Relaxed structures: Ca0.5Pb0.5ZrO3/PbSnO3 on Ba0.5Pb0.5HfO3(001)

Each layer is strained to the substrate's lattice, and an alloy is one ordered cell. In a superlattice, the layers' middles were held while the interfaces relaxed.

Bulk Ca0.5Pb0.5ZrO3, strained in its (001) plane, started from a⁻a⁻c⁺ tilts (Ca0.5Pb0.5ZrO3), relaxed in r2SCAN:
{"group": "P2_1/m", "cell": {"a": 5.861, "b": 8.047, "c": 5.861, "beta": 90.0}, "sites": [["Ca", "2e", 0.4897, 0.25, 0.04], ["O", "2e", 0.1027, 0.75, 0.0031], ["O", "2e", 0.4195, 0.75, 0.5429], ["O", "4f", 0.2215, 0.0473, 0.2783], ["O", "4f", 0.2902, 0.0532, 0.7895], ["Pb", "2e", 0.018, 0.25, 0.5191], ["Zr", "2a", 0, 0, 0], ["Zr", "2d", 0.5, 0, 0.5]]}

Bulk Ca0.5Pb0.5ZrO3, strained in its (001) plane, started from a⁻a⁻c⁻ tilts (Ca0.5Pb0.5ZrO3), relaxed in r2SCAN:
{"group": "Pmma", "cell": {"a": 8.051, "b": 5.861, "c": 5.861}, "sites": [["Ca", "2f", 0.25, 0.5, 0.5183], ["O", "2e", 0.25, 0, 0.4148], ["O", "2f", 0.25, 0.5, 0.1082], ["O", "8l", 0.0556, 0.2567, 0.7438], ["Pb", "2e", 0.25, 0, 0.9724], ["Zr", "2b", 0, 0.5, 0], ["Zr", "2c", 0, 0, 0.5]]}

A superlattice of the two layers (5 Ca, 72 O, 19 Pb, 13 Sn and 11 Zr atoms), relaxed in r2SCAN:
120
Lattice="5.861 0 0 0 5.861 0 0 0 48.1206" pbc="T T T"
Sn 2.91 2.9 0.044
Zr 5.852 5.821 0.058
O 4.208 1.328 0.415
O 4.454 4.313 0.377
O 0.567 0.078 2.036
Pb 5.763 2.751 1.991
O 2.478 3.139 2.022
Ca 2.958 5.609 2.019
O 4.146 1.221 3.6
O 4.552 4.228 3.676
Zr 2.93 2.924 4.029
Zr 5.838 5.845 4.05
O 1.279 1.637 4.414
O 1.698 4.632 4.433
O 5.25 0.007 6.047
Ca 2.862 0.235 6.034
O 3.4 2.668 6.036
Pb 0.1 3.018 6.035
O 1.701 4.627 7.619
O 1.298 1.631 7.666
Zr 0 0 8.047
Zr 2.93 2.93 8.047
O 4.563 4.23 8.427
O 4.16 1.234 8.475
O 0.602 0.018 10.058
Pb 5.755 2.818 10.058
O 2.459 3.182 10.058
Ca 2.991 5.627 10.058
O 4.16 1.234 11.642
O 4.563 4.23 11.69
Zr 0 0 12.07
Zr 2.93 2.93 12.07
O 1.298 1.631 12.45
O 1.701 4.627 12.498
Ca 2.87 0.234 14.081
O 3.402 2.679 14.081
Pb 0.106 3.043 14.081
O 5.259 5.843 14.081
O 1.286 1.641 15.702
O 1.698 4.63 15.668
Zr 2.94 2.925 16.083
Zr 5.851 5.853 16.074
O 4.151 1.227 16.513
O 4.551 4.237 16.459
O 0.596 0.07 18.08
Pb 5.791 2.767 18.117
O 2.464 3.168 18.091
Ca 2.984 5.59 18.096
O 4.178 1.268 19.679
O 4.515 4.279 19.735
Zr 2.925 2.861 20.075
Zr 0.008 5.811 20.058
O 1.223 1.716 20.348
O 1.677 4.631 20.365
O 5.559 0.146 22.14
O 3.247 3.069 22.144
Pb 0.091 2.725 22.197
Pb 2.858 5.633 22.158
O 1.417 1.548 23.86
O 1.521 4.47 23.853
Sn 2.947 2.907 24.146
Sn 5.859 5.839 24.139
O 4.454 1.542 24.439
O 4.353 4.469 24.437
O 0.361 0.177 26.14
Pb 5.801 2.719 26.139
O 2.577 3.107 26.142
Pb 3.007 5.653 26.136
O 4.465 1.549 27.839
O 4.331 4.481 27.84
Sn 2.942 2.908 28.14
Sn 5.857 5.838 28.139
O 1.459 1.495 28.441
O 1.478 4.424 28.443
O 5.476 0.131 30.132
Pb 0.097 2.775 30.122
O 3.32 3.059 30.133
Pb 2.836 5.708 30.122
O 1.464 1.466 31.786
O 1.466 4.397 31.786
Sn 0 0 32.125
Sn 2.93 2.93 32.125
O 4.395 1.464 32.464
O 4.397 4.395 32.464
O 0.403 0.003 34.125
O 2.527 2.934 34.125
Pb 5.757 2.927 34.125
Pb 3.034 5.857 34.125
O 4.395 1.464 35.785
O 4.397 4.395 35.785
Sn 0 0 36.124
Sn 2.93 2.93 36.124
O 1.464 1.466 36.463
O 1.466 4.397 36.463
Pb 2.827 0.004 38.123
Pb 0.104 2.934 38.123
O 3.334 2.927 38.123
O 5.458 5.858 38.123
O 1.467 1.476 39.794
O 1.466 4.406 39.793
Sn 2.939 2.922 40.117
Sn 5.855 5.853 40.115
O 4.443 1.526 40.436
O 4.352 4.457 40.436
O 0.371 0.16 42.118
Pb 5.784 2.742 42.122
O 2.569 3.097 42.12
Pb 3.013 5.663 42.127
O 4.449 1.54 43.827
O 4.36 4.458 43.821
Sn 2.941 2.91 44.126
Sn 0.003 5.841 44.117
O 1.423 1.544 44.414
O 1.524 4.467 44.422
O 5.555 0.137 46.113
Pb 0.086 2.736 46.078
O 3.292 3.098 46.139
Pb 2.857 5.648 46.123
O 1.297 1.657 47.869
O 1.631 4.564 47.88
